Relaxed structures from a DFT study of Si substituting for Ni at the coincidence interface of NiAl(110) with two sheets of graphene

They can include metastable forms and reference structures, such as a clean host or a free molecule. Learned potentials proposed many of the starting structures, and made any amorphous part.

A slab (Al54C80Ni53Si), relaxed in r2SCAN+rVV10 with the first 58 atoms held:
188
Lattice="8.5725 0 0 0 12.1234 0 0 0 30.2" pbc="T T F"
C 2.044 1.199 9.864
C 3.47 1.199 9.864
C 6.331 1.199 9.865
C 7.757 1.199 9.866
C 1.327 2.412 9.865
C 4.187 2.412 9.863
C 5.614 2.412 9.862
C 8.474 2.412 9.865
C 2.045 3.624 9.863
C 3.47 3.624 9.86
C 6.331 3.624 9.861
C 7.756 3.624 9.864
C 1.327 4.836 9.861
C 4.188 4.836 9.86
C 5.614 4.836 9.861
C 8.475 4.836 9.862
C 2.044 6.049 9.86
C 3.47 6.049 9.861
C 6.331 6.049 9.863
C 7.757 6.049 9.862
C 1.327 7.261 9.861
C 4.188 7.262 9.86
C 5.614 7.262 9.861
C 8.475 7.261 9.862
C 2.045 8.473 9.863
C 3.47 8.473 9.86
C 6.331 8.473 9.861
C 7.756 8.473 9.864
C 1.327 9.686 9.865
C 4.187 9.686 9.863
C 5.614 9.685 9.862
C 8.474 9.686 9.865
C 2.044 10.899 9.864
C 3.47 10.899 9.864
C 6.331 10.898 9.865
C 7.757 10.898 9.866
C 1.327 12.11 9.864
C 4.188 12.11 9.863
C 5.613 12.11 9.865
C 8.475 12.11 9.866
Al 0.838 2.009 13.417
Al 3.696 2.007 13.418
Al 6.553 2.006 13.42
Al 0.839 6.049 13.422
Al 3.695 6.049 13.416
Al 6.554 6.049 13.416
Al 0.838 10.088 13.417
Al 3.696 10.09 13.418
Al 6.553 10.091 13.42
Ni 2.267 4.027 13.597
Ni 5.124 4.03 13.598
Ni 7.98 4.028 13.596
Ni 2.267 8.07 13.597
Ni 5.124 8.068 13.598
Ni 7.98 8.07 13.596
Ni 2.263 12.11 13.598
Ni 5.123 12.11 13.597
Ni 7.985 12.11 13.596
C 0.678 1.155 6.492
C 3.539 1.155 6.492
C 4.964 1.155 6.492
C 7.826 1.155 6.492
C 1.396 2.368 6.492
C 2.821 2.367 6.492
C 5.683 2.368 6.492
C 7.107 2.367 6.492
C 0.678 3.58 6.491
C 3.539 3.58 6.491
C 4.964 3.58 6.491
C 7.826 3.58 6.491
C 1.396 4.792 6.491
C 2.821 4.792 6.491
C 5.683 4.792 6.491
C 7.107 4.792 6.491
C 0.678 6.004 6.491
C 3.539 6.005 6.491
C 4.964 6.004 6.491
C 7.826 6.005 6.491
C 1.396 7.217 6.491
C 2.821 7.217 6.491
C 5.683 7.217 6.491
C 7.107 7.217 6.491
C 0.678 8.429 6.491
C 3.539 8.429 6.491
C 4.964 8.429 6.491
C 7.826 8.429 6.491
C 1.396 9.642 6.492
C 2.821 9.641 6.492
C 5.683 9.642 6.492
C 7.107 9.641 6.492
C 0.678 10.854 6.492
C 3.539 10.854 6.492
C 4.964 10.854 6.492
C 7.826 10.854 6.492
C 1.396 12.066 6.492
C 2.821 12.066 6.492
C 5.683 12.066 6.493
C 7.107 12.066 6.492
Ni 2.266 2.009 15.53
Ni 5.124 2.008 15.53
Ni 7.982 2.006 15.537
Al 0.836 4.029 15.508
Al 3.695 4.028 15.507
Al 6.554 4.028 15.509
Ni 2.267 6.048 15.53
Ni 5.124 6.048 15.53
Ni 7.98 6.051 15.537
Al 0.839 8.07 15.512
Al 3.695 8.069 15.513
Al 6.551 8.07 15.513
Ni 2.268 10.09 15.539
Ni 5.122 10.09 15.539
Ni 7.982 10.09 15.533
Al 0.839 12.11 15.514
Al 3.695 12.11 15.512
Al 6.551 12.11 15.512
Al 0.839 2.006 17.538
Al 3.695 2.006 17.537
Al 6.551 2.006 17.538
Ni 2.268 4.028 17.515
Ni 5.122 4.028 17.515
Ni 7.981 4.028 17.532
Al 6.551 6.05 17.538
Al 0.839 6.05 17.538
Al 3.695 6.05 17.537
Ni 2.269 8.068 17.532
Ni 5.121 8.068 17.532
Ni 7.981 8.074 17.526
Al 0.845 10.09 17.548
Al 6.545 10.09 17.548
Ni 2.27 12.111 17.532
Ni 5.121 12.111 17.532
Ni 7.981 12.105 17.526
Al 3.695 10.09 17.551
Al 3.695 4.028 19.54
Ni 2.268 2.007 19.556
Ni 5.122 2.007 19.557
Ni 7.981 2.03 19.551
Al 0.846 4.027 19.55
Al 6.544 4.028 19.551
Ni 2.268 6.049 19.557
Ni 5.122 6.048 19.556
Ni 7.982 6.026 19.551
Al 0.84 8.065 19.559
Al 3.695 8.073 19.578
Al 6.55 8.065 19.558
Ni 2.285 10.09 19.587
Ni 5.105 10.089 19.587
Ni 7.982 10.09 19.552
Al 0.84 12.114 19.558
Al 3.695 12.106 19.578
Al 6.55 12.114 19.558
Ni 7.981 0.007 21.554
Al 0.849 2.016 21.568
Al 3.695 1.985 21.562
Al 6.542 2.017 21.568
Ni 2.288 4.027 21.556
Ni 5.101 4.028 21.556
Ni 7.982 4.028 21.568
Al 0.848 6.039 21.568
Al 6.542 6.039 21.568
Al 3.695 6.07 21.562
Ni 7.981 8.049 21.555
Ni 2.25 8.098 21.606
Ni 5.14 8.097 21.606
Al 0.808 10.09 21.558
Al 6.582 10.089 21.556
Ni 2.251 12.081 21.607
Ni 5.14 12.081 21.606
Al 3.697 10.089 21.68
Ni 2.31 2.028 23.488
Ni 5.079 2.03 23.489
Ni 7.982 2.051 23.464
Ni 2.31 6.026 23.489
Ni 5.079 6.026 23.488
Ni 7.982 6.004 23.464
Ni 2.085 10.088 23.541
Ni 5.314 10.091 23.543
Al 0.846 0.116 23.687
Al 6.544 0.12 23.688
Al 0.855 4.027 23.672
Al 3.695 4.027 23.709
Al 6.536 4.028 23.672
Al 0.846 7.938 23.687
Al 6.543 7.936 23.689
Al 3.696 8.106 23.701
Al 3.695 12.073 23.701
Si 7.976 10.089 23.879

A slab (Al54C80Ni53Si), relaxed in r2SCAN+rVV10 with the first 58 atoms held:
188
Lattice="8.5725 0 0 0 12.1234 0 0 0 30.2" pbc="T T F"
C 2.044 1.199 9.864
C 3.47 1.199 9.864
C 6.331 1.199 9.865
C 7.757 1.199 9.866
C 1.327 2.412 9.865
C 4.187 2.412 9.863
C 5.614 2.412 9.862
C 8.474 2.412 9.865
C 2.045 3.624 9.863
C 3.47 3.624 9.86
C 6.331 3.624 9.861
C 7.756 3.624 9.864
C 1.327 4.836 9.861
C 4.188 4.836 9.86
C 5.614 4.836 9.861
C 8.475 4.836 9.862
C 2.044 6.049 9.86
C 3.47 6.049 9.861
C 6.331 6.049 9.863
C 7.757 6.049 9.862
C 1.327 7.261 9.861
C 4.188 7.262 9.86
C 5.614 7.262 9.861
C 8.475 7.261 9.862
C 2.045 8.473 9.863
C 3.47 8.473 9.86
C 6.331 8.473 9.861
C 7.756 8.473 9.864
C 1.327 9.686 9.865
C 4.187 9.686 9.863
C 5.614 9.685 9.862
C 8.474 9.686 9.865
C 2.044 10.899 9.864
C 3.47 10.899 9.864
C 6.331 10.898 9.865
C 7.757 10.898 9.866
C 1.327 12.11 9.864
C 4.188 12.11 9.863
C 5.613 12.11 9.865
C 8.475 12.11 9.866
Al 0.838 2.009 13.417
Al 3.696 2.007 13.418
Al 6.553 2.006 13.42
Al 0.839 6.049 13.422
Al 3.695 6.049 13.416
Al 6.554 6.049 13.416
Al 0.838 10.088 13.417
Al 3.696 10.09 13.418
Al 6.553 10.091 13.42
Ni 2.267 4.027 13.597
Ni 5.124 4.03 13.598
Ni 7.98 4.028 13.596
Ni 2.267 8.07 13.597
Ni 5.124 8.068 13.598
Ni 7.98 8.07 13.596
Ni 2.263 12.11 13.598
Ni 5.123 12.11 13.597
Ni 7.985 12.11 13.596
C 0.641 1.157 6.493
C 3.502 1.157 6.493
C 4.927 1.157 6.493
C 7.789 1.157 6.493
C 1.359 2.369 6.492
C 2.784 2.369 6.492
C 5.645 2.369 6.492
C 7.07 2.369 6.492
C 0.641 3.582 6.492
C 3.502 3.582 6.492
C 4.927 3.582 6.491
C 7.789 3.582 6.492
C 1.359 4.794 6.491
C 2.784 4.794 6.491
C 5.645 4.794 6.491
C 7.07 4.794 6.491
C 0.641 6.006 6.491
C 3.502 6.006 6.491
C 4.927 6.006 6.491
C 7.789 6.006 6.491
C 1.359 7.219 6.491
C 2.784 7.218 6.491
C 5.645 7.219 6.491
C 7.07 7.218 6.491
C 0.641 8.431 6.491
C 3.502 8.431 6.491
C 4.927 8.431 6.491
C 7.789 8.431 6.492
C 1.359 9.643 6.492
C 2.784 9.643 6.492
C 5.645 9.643 6.492
C 7.07 9.643 6.492
C 0.641 10.855 6.493
C 3.502 10.856 6.493
C 4.927 10.855 6.493
C 7.789 10.856 6.493
C 1.359 12.068 6.493
C 2.784 12.068 6.493
C 5.645 12.068 6.493
C 7.07 12.068 6.493
Ni 5.127 2.008 15.534
Ni 7.979 2.007 15.536
Al 0.836 4.027 15.508
Al 3.696 4.027 15.508
Al 6.553 4.028 15.509
Ni 5.125 6.05 15.531
Ni 2.268 6.052 15.531
Ni 7.979 6.05 15.531
Al 0.838 8.069 15.514
Al 3.696 8.069 15.516
Al 6.552 8.069 15.512
Ni 2.266 10.087 15.531
Ni 5.125 10.089 15.531
Ni 7.981 10.088 15.531
Al 0.836 12.112 15.509
Al 3.696 12.112 15.508
Al 6.553 12.11 15.508
Ni 2.266 2.008 15.553
Al 0.831 2.008 17.547
Al 3.702 2.007 17.546
Al 6.552 2.007 17.545
Ni 2.268 4.024 17.52
Ni 5.127 4.029 17.521
Ni 7.978 4.029 17.522
Al 0.833 6.046 17.531
Al 3.702 6.047 17.535
Al 6.552 6.05 17.544
Ni 5.129 8.07 17.534
Ni 7.975 8.069 17.528
Al 0.833 10.092 17.532
Al 3.702 10.091 17.534
Al 6.552 10.088 17.544
Ni 2.267 12.114 17.52
Ni 5.127 12.109 17.521
Ni 7.977 12.109 17.522
Ni 2.269 8.069 17.55
Al 0.827 0.005 19.548
Al 3.708 0 19.549
Al 0.827 4.01 19.548
Al 3.708 4.015 19.549
Ni 2.266 5.99 19.514
Ni 2.267 10.149 19.514
Ni 2.269 2.007 19.571
Ni 5.131 2.007 19.573
Ni 7.971 2.008 19.577
Al 6.551 4.035 19.553
Ni 5.12 6.066 19.573
Ni 7.987 6.057 19.563
Al 0.854 8.07 19.559
Al 3.674 8.069 19.574
Al 6.561 8.069 19.587
Ni 5.119 10.072 19.573
Ni 7.986 10.081 19.563
Al 6.551 12.103 19.553
Ni 7.955 0.006 21.577
Al 0.839 2.008 21.589
Al 3.698 2.007 21.588
Al 6.547 2.007 21.598
Ni 2.272 4.033 21.555
Ni 5.144 4.019 21.576
Ni 7.954 4.009 21.577
Al 0.799 5.966 21.56
Al 3.726 5.996 21.569
Al 6.559 6.064 21.589
Ni 5.085 8.069 21.599
Ni 8.079 8.069 21.615
Al 3.726 10.142 21.569
Al 6.56 10.074 21.59
Al 0.799 10.172 21.559
Ni 2.272 12.105 21.555
Ni 5.144 12.119 21.577
Si 2.217 8.069 21.892
Ni 2.271 2.008 23.496
Ni 5.117 2.007 23.511
Ni 7.983 2.008 23.506
Ni 5.131 6.048 23.501
Ni 7.982 6.044 23.509
Ni 2.251 6.162 23.455
Ni 2.25 9.976 23.455
Ni 5.132 10.09 23.501
Ni 7.984 10.095 23.509
Al 0.851 4.037 23.683
Al 3.682 4.045 23.681
Al 6.551 4.028 23.706
Al 6.556 8.069 23.689
Al 0.851 12.102 23.683
Al 3.682 12.092 23.681
Al 6.552 12.11 23.706
Al 3.809 8.069 23.945
Al 0.716 8.069 24.005

A slab (Al54C80Ni53Si), relaxed in r2SCAN+rVV10 with the first 58 atoms held:
188
Lattice="8.5725 0 0 0 12.1234 0 0 0 30.2" pbc="T T F"
C 2.044 1.199 9.864
C 3.47 1.199 9.864
C 6.331 1.199 9.865
C 7.757 1.199 9.866
C 1.327 2.412 9.865
C 4.187 2.412 9.863
C 5.614 2.412 9.862
C 8.474 2.412 9.865
C 2.045 3.624 9.863
C 3.47 3.624 9.86
C 6.331 3.624 9.861
C 7.756 3.624 9.864
C 1.327 4.836 9.861
C 4.188 4.836 9.86
C 5.614 4.836 9.861
C 8.475 4.836 9.862
C 2.044 6.049 9.86
C 3.47 6.049 9.861
C 6.331 6.049 9.863
C 7.757 6.049 9.862
C 1.327 7.261 9.861
C 4.188 7.262 9.86
C 5.614 7.262 9.861
C 8.475 7.261 9.862
C 2.045 8.473 9.863
C 3.47 8.473 9.86
C 6.331 8.473 9.861
C 7.756 8.473 9.864
C 1.327 9.686 9.865
C 4.187 9.686 9.863
C 5.614 9.685 9.862
C 8.474 9.686 9.865
C 2.044 10.899 9.864
C 3.47 10.899 9.864
C 6.331 10.898 9.865
C 7.757 10.898 9.866
C 1.327 12.11 9.864
C 4.188 12.11 9.863
C 5.613 12.11 9.865
C 8.475 12.11 9.866
Al 0.838 2.009 13.417
Al 3.696 2.007 13.418
Al 6.553 2.006 13.42
Al 0.839 6.049 13.422
Al 3.695 6.049 13.416
Al 6.554 6.049 13.416
Al 0.838 10.088 13.417
Al 3.696 10.09 13.418
Al 6.553 10.091 13.42
Ni 2.267 4.027 13.597
Ni 5.124 4.03 13.598
Ni 7.98 4.028 13.596
Ni 2.267 8.07 13.597
Ni 5.124 8.068 13.598
Ni 7.98 8.07 13.596
Ni 2.263 12.11 13.598
Ni 5.123 12.11 13.597
Ni 7.985 12.11 13.596
C 0.541 1.105 6.493
C 3.402 1.105 6.493
C 4.827 1.105 6.493
C 7.689 1.105 6.493
C 1.259 2.318 6.492
C 2.684 2.318 6.492
C 5.545 2.318 6.493
C 6.97 2.318 6.493
C 0.541 3.53 6.492
C 3.402 3.53 6.492
C 4.827 3.53 6.492
C 7.689 3.53 6.492
C 1.259 4.743 6.491
C 2.684 4.742 6.491
C 5.545 4.743 6.491
C 6.97 4.742 6.491
C 0.541 5.955 6.491
C 3.402 5.955 6.491
C 4.827 5.955 6.491
C 7.689 5.955 6.491
C 1.259 7.167 6.491
C 2.684 7.167 6.491
C 5.545 7.167 6.491
C 6.97 7.167 6.491
C 0.541 8.379 6.492
C 3.402 8.38 6.492
C 4.827 8.379 6.492
C 7.689 8.38 6.492
C 1.259 9.592 6.492
C 2.684 9.592 6.492
C 5.545 9.592 6.492
C 6.97 9.592 6.492
C 0.541 10.804 6.493
C 3.402 10.804 6.493
C 4.827 10.804 6.493
C 7.689 10.804 6.493
C 1.259 12.017 6.493
C 2.684 12.016 6.493
C 5.545 12.017 6.493
C 6.97 12.016 6.493
Ni 5.127 2.008 15.536
Ni 7.979 2.007 15.533
Al 0.836 4.027 15.507
Al 3.696 4.027 15.508
Al 6.553 4.029 15.509
Ni 7.98 6.049 15.531
Ni 2.266 6.052 15.531
Ni 5.126 6.051 15.53
Al 0.837 8.069 15.515
Al 3.694 8.069 15.515
Al 6.554 8.07 15.512
Ni 2.265 10.087 15.531
Ni 5.125 10.089 15.53
Ni 7.981 10.089 15.531
Al 0.836 12.112 15.509
Al 3.696 12.112 15.508
Al 6.553 12.11 15.508
Ni 2.266 2.008 15.553
Al 0.831 2.008 17.546
Al 3.701 2.007 17.547
Al 6.553 2.008 17.545
Ni 2.265 4.025 17.52
Ni 5.129 4.029 17.522
Ni 7.979 4.03 17.522
Al 0.831 6.047 17.534
Al 3.7 6.046 17.531
Al 6.554 6.05 17.544
Ni 5.131 8.07 17.527
Ni 7.977 8.069 17.534
Al 0.831 10.091 17.535
Al 3.7 10.093 17.531
Al 6.554 10.089 17.544
Ni 2.265 12.114 17.52
Ni 5.128 12.11 17.522
Ni 7.978 12.109 17.522
Ni 2.263 8.069 17.55
Al 0.825 -0.001 19.549
Al 3.706 0.006 19.548
Al 0.825 4.016 19.549
Al 3.706 4.009 19.548
Ni 2.266 5.99 19.514
Ni 2.268 10.149 19.514
Ni 2.264 2.008 19.571
Ni 5.135 2.007 19.577
Ni 7.976 2.008 19.573
Al 6.555 4.035 19.553
Ni 5.12 6.056 19.561
Ni 7.987 6.067 19.574
Al 0.86 8.07 19.577
Al 3.681 8.069 19.556
Al 6.542 8.069 19.585
Ni 5.119 10.083 19.561
Ni 7.986 10.072 19.574
Al 6.556 12.104 19.553
Ni 5.153 0.007 21.577
Al 0.835 2.008 21.588
Al 3.694 2.007 21.589
Al 6.561 2.007 21.597
Ni 2.26 4.033 21.555
Ni 5.153 4.007 21.577
Ni 7.963 4.021 21.577
Al 0.809 6.001 21.571
Al 3.736 5.961 21.557
Al 6.544 6.064 21.589
Ni 5.02 8.069 21.617
Ni 8.01 8.069 21.595
Al 0.81 10.136 21.57
Al 6.545 10.075 21.589
Al 3.737 10.177 21.558
Ni 2.26 12.105 21.554
Ni 7.964 12.118 21.576
Si 2.335 8.069 21.893
Ni 2.262 2.007 23.496
Ni 5.124 2.007 23.506
Ni 7.99 2.008 23.511
Ni 5.121 6.043 23.511
Ni 7.972 6.048 23.499
Ni 2.289 6.163 23.455
Ni 2.288 9.976 23.455
Ni 5.123 10.095 23.51
Ni 7.974 10.09 23.499
Al 0.852 4.048 23.681
Al 3.683 4.034 23.683
Al 6.555 4.028 23.705
Al 6.549 8.069 23.689
Al 0.852 12.092 23.68
Al 3.683 12.102 23.683
Al 6.555 12.11 23.705
Al 0.726 8.069 23.933
Al 3.82 8.069 24.016

A slab (Al54C80Ni54), relaxed in r2SCAN+rVV10 with the first 58 atoms held:
188
Lattice="8.5725 0 0 0 12.1234 0 0 0 30.2" pbc="T T F"
C 2.044 1.199 9.864
C 3.47 1.199 9.864
C 6.331 1.199 9.865
C 7.757 1.199 9.866
C 1.327 2.412 9.865
C 4.187 2.412 9.863
C 5.614 2.412 9.862
C 8.474 2.412 9.865
C 2.045 3.624 9.863
C 3.47 3.624 9.86
C 6.331 3.624 9.861
C 7.756 3.624 9.864
C 1.327 4.836 9.861
C 4.188 4.836 9.86
C 5.614 4.836 9.861
C 8.475 4.836 9.862
C 2.044 6.049 9.86
C 3.47 6.049 9.861
C 6.331 6.049 9.863
C 7.757 6.049 9.862
C 1.327 7.261 9.861
C 4.188 7.262 9.86
C 5.614 7.262 9.861
C 8.475 7.261 9.862
C 2.045 8.473 9.863
C 3.47 8.473 9.86
C 6.331 8.473 9.861
C 7.756 8.473 9.864
C 1.327 9.686 9.865
C 4.187 9.686 9.863
C 5.614 9.685 9.862
C 8.474 9.686 9.865
C 2.044 10.899 9.864
C 3.47 10.899 9.864
C 6.331 10.898 9.865
C 7.757 10.898 9.866
C 1.327 12.11 9.864
C 4.188 12.11 9.863
C 5.613 12.11 9.865
C 8.475 12.11 9.866
Al 0.838 2.009 13.417
Al 3.696 2.007 13.418
Al 6.553 2.006 13.42
Al 0.839 6.049 13.422
Al 3.695 6.049 13.416
Al 6.554 6.049 13.416
Al 0.838 10.088 13.417
Al 3.696 10.09 13.418
Al 6.553 10.091 13.42
Ni 2.267 4.027 13.597
Ni 5.124 4.03 13.598
Ni 7.98 4.028 13.596
Ni 2.267 8.07 13.597
Ni 5.124 8.068 13.598
Ni 7.98 8.07 13.596
Ni 2.263 12.11 13.598
Ni 5.123 12.11 13.597
Ni 7.985 12.11 13.596
C 1.332 0.014 6.494
C 2.757 0.014 6.494
C 5.619 0.014 6.494
C 7.043 0.014 6.494
C 0.614 1.226 6.494
C 3.475 1.227 6.494
C 4.9 1.226 6.494
C 7.762 1.227 6.494
C 1.332 2.439 6.494
C 2.757 2.439 6.493
C 5.619 2.439 6.494
C 7.043 2.439 6.494
C 0.614 3.651 6.493
C 3.475 3.651 6.493
C 4.9 3.651 6.493
C 7.762 3.651 6.493
C 1.332 4.864 6.492
C 2.757 4.863 6.492
C 5.619 4.864 6.492
C 7.043 4.863 6.492
C 0.614 6.076 6.492
C 3.475 6.076 6.492
C 4.9 6.076 6.492
C 7.762 6.076 6.492
C 1.332 7.288 6.492
C 2.757 7.288 6.492
C 5.619 7.288 6.492
C 7.043 7.288 6.492
C 0.614 8.5 6.493
C 3.475 8.501 6.493
C 4.9 8.5 6.493
C 7.762 8.501 6.493
C 1.332 9.713 6.494
C 2.757 9.713 6.493
C 5.619 9.713 6.494
C 7.043 9.713 6.494
C 0.614 10.925 6.494
C 3.475 10.925 6.494
C 4.9 10.925 6.494
C 7.762 10.925 6.494
Ni 2.266 2.007 15.534
Ni 5.124 2.007 15.534
Ni 7.982 2.007 15.534
Al 0.837 4.028 15.511
Al 3.695 4.027 15.512
Al 6.553 4.027 15.512
Ni 2.267 6.048 15.534
Ni 5.124 6.048 15.533
Ni 7.981 6.048 15.534
Al 0.837 8.068 15.511
Al 3.695 8.069 15.512
Al 6.553 8.069 15.512
Ni 2.266 10.089 15.534
Ni 5.124 10.089 15.534
Ni 7.982 10.089 15.534
Al 0.837 12.11 15.513
Al 3.695 12.11 15.511
Al 6.553 12.11 15.511
Al 0.837 2.006 17.545
Al 3.695 2.006 17.545
Al 6.553 2.006 17.545
Ni 2.266 4.027 17.525
Ni 5.124 4.026 17.526
Ni 7.981 4.027 17.526
Al 0.837 6.047 17.545
Al 3.695 6.047 17.545
Al 6.552 6.047 17.545
Ni 2.266 8.068 17.526
Ni 5.124 8.068 17.526
Ni 7.981 8.068 17.526
Al 0.837 10.088 17.545
Al 3.695 10.088 17.545
Al 6.553 10.088 17.545
Ni 2.266 12.109 17.526
Ni 5.124 12.109 17.526
Ni 7.981 12.109 17.526
Ni 2.266 2.005 19.573
Ni 5.124 2.005 19.573
Ni 7.981 2.005 19.573
Al 0.837 4.026 19.555
Al 3.695 4.026 19.555
Al 6.552 4.026 19.555
Ni 2.266 6.046 19.573
Ni 5.124 6.046 19.573
Ni 7.981 6.046 19.573
Al 0.837 8.067 19.556
Al 3.695 8.067 19.555
Al 6.553 8.067 19.556
Ni 2.266 10.088 19.574
Ni 5.124 10.087 19.574
Ni 7.981 10.088 19.574
Al 0.837 12.108 19.556
Al 3.695 12.108 19.556
Al 6.552 12.108 19.556
Al 0.837 2.005 21.586
Al 3.695 2.005 21.586
Al 6.552 2.005 21.586
Ni 2.266 4.025 21.569
Ni 5.124 4.025 21.569
Ni 7.981 4.025 21.569
Al 0.837 6.046 21.586
Al 3.695 6.046 21.586
Al 6.552 6.046 21.586
Ni 2.266 8.066 21.569
Ni 5.124 8.066 21.569
Ni 7.981 8.066 21.569
Al 0.837 10.087 21.587
Al 3.695 10.087 21.587
Al 6.553 10.087 21.587
Ni 2.266 12.107 21.569
Ni 5.124 12.107 21.569
Ni 7.981 12.107 21.569
Ni 2.266 2.004 23.497
Ni 5.124 2.005 23.497
Ni 7.981 2.004 23.497
Ni 2.266 6.045 23.497
Ni 5.124 6.045 23.497
Ni 7.981 6.045 23.497
Ni 2.266 10.087 23.497
Ni 5.123 10.087 23.497
Ni 7.981 10.087 23.498
Al 0.837 4.025 23.69
Al 3.695 4.025 23.69
Al 6.552 4.025 23.69
Al 0.837 8.066 23.691
Al 3.695 8.066 23.691
Al 6.552 8.066 23.691
Al 0.837 12.107 23.691
Al 3.695 12.107 23.69
Al 6.552 12.107 23.691
